Relaxed point defects in BaGeTeO6 (P-6c2)

Each is one defect in a periodic cell, named by the atoms that it adds and removes. Nearby atoms may have rearranged, and its site needn't be the most stable one. Unless it was free, the lattice is the bulk crystal's, which may come from another functional.

Ge in place of one Ba atom (Ba7Ge9O48Te8, charge +3, atomic moments summing to 0.9 μB), loosely relaxed in r2SCAN:
72
Lattice="10.2184 0 0 5.1092 8.8494 0 0 0 11.6669" pbc="T T T"
Te 2.544 1.481 0.003
Te 7.677 1.466 0.017
Ge 10.232 2.944 0.007
Ge 12.776 7.385 0.006
O 6.712 6.097 1.047
O 4.133 1.722 1.062
O 9.233 1.748 1.129
O 6.653 2.711 1.07
O 11.801 2.761 1.052
O 4.546 4.401 1.064
O 9.665 4.422 1.071
O 11.779 6.159 1.072
O 9.216 7.13 1.061
O 14.311 7.097 1.125
O 7.109 8.833 1.114
O 12.164 8.835 1.062
Ba 7.688 4.417 2.801
Ba 12.772 4.444 2.8
Ba 10.207 8.833 2.8
Ge 5.112 8.847 4.406
O 1.742 0.022 4.586
O 9.331 1.492 4.592
O 4.263 7.329 4.587
O 4.103 1.728 4.7
O 6.678 2.686 4.704
O 11.78 2.783 4.733
O 4.56 4.433 4.699
O 9.645 4.398 4.746
O 6.742 6.105 4.732
O 11.804 6.15 4.745
O 9.21 7.142 4.741
O 12.14 8.807 4.736
Te 7.574 1.432 5.815
Te 2.569 1.577 5.81
Ge 5.113 2.949 5.799
Te 5.194 5.838 5.81
Te 10.219 5.898 5.828
Ge 7.706 7.277 5.846
Ge 10.284 3.03 5.851
Ge 12.669 7.386 5.852
O 8.678 2.682 6.724
O 13.777 6.168 6.719
O 8.209 8.843 6.717
O 11.154 1.646 6.819
O 6.07 7.222 6.815
O 13.436 8.829 6.823
O 6.055 1.699 6.906
O 3.558 2.757 6.904
O 5.722 4.392 6.905
O 10.816 4.43 6.94
O 8.649 6.117 6.938
O 11.191 7.149 6.94
Ba 7.702 4.364 8.838
Ba 2.588 4.478 8.84
Ba 10.149 8.848 8.838
Ba 0.005 0.002 8.861
O 3.56 2.683 10.542
O 5.665 4.415 10.541
O 10.776 4.404 10.544
O 8.651 6.166 10.539
O 11.239 7.134 10.548
O 6.123 1.72 10.552
O 11.193 1.71 10.58
O 8.684 2.689 10.583
O 13.769 6.171 10.583
O 6.102 7.147 10.575
O 8.203 8.833 10.583
O 13.378 8.835 10.593
Ge 5.113 2.942 11.622
Te 10.219 5.9 11.626
Te 5.125 5.895 11.665
Ge 7.65 7.361 11.664

Ge in place of one Ba atom (Ba7Ge9O48Te8, charge +1, atomic moments summing to 0.8 μB), loosely relaxed in r2SCAN:
72
Lattice="10.2184 0 0 5.1092 8.8494 0 0 0 11.6669" pbc="T T T"
Te 2.546 1.451 0.015
Te 7.692 1.473 0.015
Ge 10.222 2.927 0.014
Te 5.1 5.918 0.014
Ge 7.65 7.382 0.012
Ge 12.794 7.382 0.013
O 11.804 2.755 1.05
O 6.711 6.097 1.047
O 12.152 8.837 1.05
O 4.144 1.724 1.062
O 9.236 1.734 1.114
O 6.656 2.719 1.064
O 4.54 4.398 1.063
O 9.661 4.419 1.065
O 11.784 6.148 1.064
O 9.223 7.122 1.064
O 14.32 7.123 1.114
O 7.113 8.832 1.115
Ba 7.681 4.411 2.79
Ba 12.779 4.44 2.79
Ba 10.205 8.841 2.79
Ge 5.111 8.847 3.948
O 1.693 0.012 4.72
O 9.362 1.455 4.72
O 4.089 1.719 4.69
O 6.687 2.678 4.691
O 11.769 2.76 4.734
O 4.559 4.448 4.69
O 9.644 4.391 4.735
O 6.728 6.125 4.733
O 11.813 6.152 4.734
O 9.203 7.149 4.733
O 4.277 7.376 4.72
O 12.163 8.809 4.734
Te 7.613 1.432 5.812
Te 2.548 1.54 5.812
Ge 5.111 2.948 5.781
Ge 10.265 2.994 5.845
Te 5.174 5.873 5.812
Te 10.22 5.898 5.813
Ge 7.683 7.312 5.842
Ge 12.712 7.389 5.844
O 8.664 2.707 6.763
O 13.762 6.146 6.762
O 8.236 8.841 6.761
O 6.06 1.706 6.88
O 11.205 1.731 6.91
O 3.56 2.75 6.879
O 5.713 4.391 6.88
O 10.814 4.431 6.916
O 8.651 6.117 6.915
O 6.119 7.131 6.908
O 11.193 7.148 6.915
O 13.336 8.833 6.91
Ba 5.088 0.01 8.84
Ba 2.579 4.438 8.84
Ba 7.669 4.395 8.84
Ba 5.111 8.848 8.859
O 6.127 1.736 10.549
O 3.556 2.676 10.55
O 5.654 4.431 10.548
O 10.784 4.4 10.55
O 8.645 6.158 10.549
O 11.2 1.709 10.58
O 8.684 2.701 10.561
O 13.76 6.165 10.559
O 6.106 7.145 10.58
O 11.236 7.133 10.55
O 8.222 8.827 10.559
O 13.36 8.839 10.58
Ge 5.113 2.947 11.626
Te 10.222 5.897 11.627

Ge in place of one Te atom (Ba8Ge9O48Te7, charge -1, atomic moments summing to 0.8 μB), loosely relaxed in r2SCAN:
72
Lattice="10.2184 0 0 5.1092 8.8494 0 0 0 11.6669" pbc="T T T"
Ge 2.56 1.482 0.001
Ge 10.264 2.909 0.002
Te 5.12 5.892 0.003
Ge 7.66 7.447 0.003
Ge 12.768 7.368 0
O 1.983 0.019 1.074
O 4.11 1.725 1.082
O 9.227 1.71 1.098
O 1.578 2.727 1.054
O 6.662 2.715 1.082
O 4.55 4.417 1.105
O 9.641 4.402 1.084
O 11.79 6.132 1.081
O 6.687 6.158 1.086
O 9.221 7.127 1.1
O 14.325 7.139 1.086
O 12.184 8.834 1.08
Ba 0.042 0.001 2.863
Ba 5.074 0.026 2.866
Ba 2.549 4.397 2.872
Ba 7.66 4.428 2.882
O 4.129 1.718 4.75
O 9.241 1.711 4.746
O 6.667 2.721 4.747
O 11.773 2.717 4.745
O 9.634 4.415 4.746
O 9.22 7.147 4.748
O 7.088 8.837 4.747
O 12.18 8.836 4.749
O 4.527 4.413 4.75
O 6.685 6.137 4.751
O 11.799 6.131 4.751
O 14.334 7.153 4.751
Te 2.552 1.475 5.834
Te 7.662 1.469 5.832
Ge 5.111 2.951 5.835
Ge 10.213 2.951 5.831
Te 5.103 5.902 5.836
Te 10.22 5.901 5.833
Ge 7.662 7.371 5.835
Ge 12.771 7.373 5.834
O 6.085 1.713 6.919
O 11.195 1.719 6.918
O 3.551 2.718 6.92
O 8.656 2.721 6.917
O 5.691 4.415 6.922
O 10.797 4.412 6.917
O 8.64 6.137 6.92
O 13.744 6.132 6.919
O 6.103 7.149 6.921
O 11.208 7.154 6.916
O 8.238 8.838 6.922
O 13.363 8.837 6.916
Ba 0.026 0.034 8.799
Ba 5.073 0.005 8.801
Ba 2.554 4.391 8.799
Ba 7.666 4.423 8.786
O 3.131 0.015 10.597
O 1.006 1.722 10.586
O 6.104 1.719 10.562
O 3.535 2.724 10.609
O 8.669 2.711 10.582
O 5.686 4.408 10.586
O 10.775 4.417 10.563
O 13.749 6.132 10.588
O 8.631 6.154 10.584
O 6.099 7.137 10.573
O 11.211 7.138 10.582
O 13.353 8.831 10.584
Te 7.663 1.481 11.665
Ge 5.063 2.913 11.663
Te 10.202 5.889 11.665

Te in place of one Ge atom (Ba16Ge15O96Te17, charge +2), relaxed in r2SCAN:
144
Lattice="12.773 -4.4247 0 2.5546 13.2741 0 7.6638 4.4247 11.6669" pbc="T T T"
Te 10.111 -3.012 -0.001
Te 12.773 -1.477 0.001
Te 2.662 1.414 0.003
Ge 5.145 2.975 0.005
Te 5.122 5.906 -0.001
Ge 12.771 7.329 0.004
Ge 7.668 7.376 -0.001
Te 2.556 10.321 0.002
Te 7.661 10.315 0.004
Ge 5.109 11.756 0.001
O 11.785 -2.725 1.09
O 9.235 -1.704 1.062
O 1.974 0.003 1.073
O 7.098 -0.004 1.097
O 12.184 0.004 1.087
O 4.164 1.723 1.113
O 9.249 1.71 1.069
O 14.344 1.702 1.065
O 1.575 2.72 1.091
O 6.689 2.737 1.082
O 11.759 2.744 1.106
O 4.535 4.414 1.08
O 9.615 4.416 1.077
O 14.737 4.401 1.071
O 6.691 6.14 1.084
O 11.791 6.119 1.081
O 4.112 7.133 1.1
O 9.224 7.143 1.082
O 14.32 7.135 1.088
O 7.094 8.836 1.097
O 12.177 8.808 1.109
O 4.118 10.573 1.109
O 9.247 10.572 1.084
O 6.661 11.573 1.083
Ba 7.662 4.447 2.949
Ba 5.128 8.843 2.947
Ba 10.142 0.03 2.975
Ba 2.628 4.475 2.978
Ba 12.777 4.461 2.958
Ba 10.171 8.828 2.957
Ba 15.344 8.764 2.976
Ba 7.684 13.243 2.957
O 14.338 -1.711 4.708
O 12.197 -0.01 4.703
O 4.139 1.721 4.735
O 9.234 1.735 4.743
O 14.347 1.726 4.726
O 11.77 2.722 4.732
O 14.759 4.411 4.744
O 16.897 6.15 4.742
O 14.316 7.125 4.742
O 12.191 8.83 4.737
O 17.319 8.832 4.73
O 14.349 10.559 4.705
O 11.767 11.556 4.726
O 9.658 13.264 4.737
O 6.669 2.72 4.751
O 16.886 2.71 4.755
O 4.552 4.42 4.759
O 9.635 4.42 4.766
O 6.691 6.149 4.788
O 11.78 6.146 4.763
O 9.213 7.145 4.789
O 7.09 8.834 4.782
O 9.234 10.572 4.755
O 6.665 11.556 4.756
Te 7.665 1.474 5.832
Te 12.769 1.47 5.806
Ge 5.114 2.949 5.833
Ge 15.324 2.943 5.828
Ge 10.225 2.953 5.833
Te 15.325 5.896 5.833
Ge 12.767 7.372 5.837
Ge 17.883 7.374 5.833
Te 12.78 10.321 5.806
Te 17.886 10.325 5.812
Ge 10.222 11.802 5.831
Ge 15.33 11.796 5.788
Te 5.112 5.905 5.86
Te 10.213 5.897 5.86
Ge 7.663 7.378 5.878
Te 7.667 10.326 5.853
O 13.348 -0.02 6.878
O 11.2 1.709 6.9
O 16.298 1.716 6.928
O 8.674 2.703 6.922
O 13.769 2.702 6.903
O 5.674 4.41 6.939
O 10.797 4.407 6.935
O 15.885 4.408 6.924
O 13.756 6.149 6.922
O 11.225 7.136 6.94
O 16.33 7.132 6.924
O 13.345 8.842 6.91
O 18.45 8.843 6.91
O 6.091 10.582 6.936
O 11.214 10.58 6.906
O 16.305 10.571 6.885
O 8.671 11.573 6.93
O 13.78 11.567 6.879
O 18.882 11.56 6.91
O 10.801 13.263 6.914
O 8.652 15.003 6.927
O 8.646 6.142 6.963
O 6.102 7.146 6.962
O 8.243 8.848 6.958
Ba 7.652 4.342 8.691
Ba 12.807 4.409 8.708
Ba 17.818 4.48 8.69
Ba 10.299 8.885 8.688
Ba 15.333 8.867 8.718
Ba 17.841 13.241 8.709
Ba 7.648 13.304 8.708
Ba 12.792 13.26 8.717
O 16.272 1.716 10.556
O 13.75 2.726 10.585
O 18.862 2.719 10.578
O 10.812 4.385 10.561
O 15.895 4.408 10.578
O 8.65 6.122 10.582
O 13.735 6.136 10.593
O 18.874 6.131 10.594
O 11.201 7.144 10.602
O 16.327 7.127 10.556
O 13.343 8.842 10.565
O 18.464 8.829 10.583
O 8.255 8.851 10.579
O 11.2 10.568 10.585
O 16.309 10.573 10.568
O 21.429 10.572 10.567
O 8.684 11.591 10.553
O 13.773 11.572 10.581
O 18.89 11.569 10.581
O 10.825 13.273 10.583
O 15.909 13.264 10.584
O 21.025 13.273 10.604
O 13.743 14.966 10.589
O 11.216 16.003 10.597
Ge 15.288 2.969 11.661
Te 15.326 5.902 11.662
Te 20.439 6.021 11.665
Ge 17.847 7.394 11.665
Te 17.874 10.325 11.661
Ge 10.26 11.816 11.66
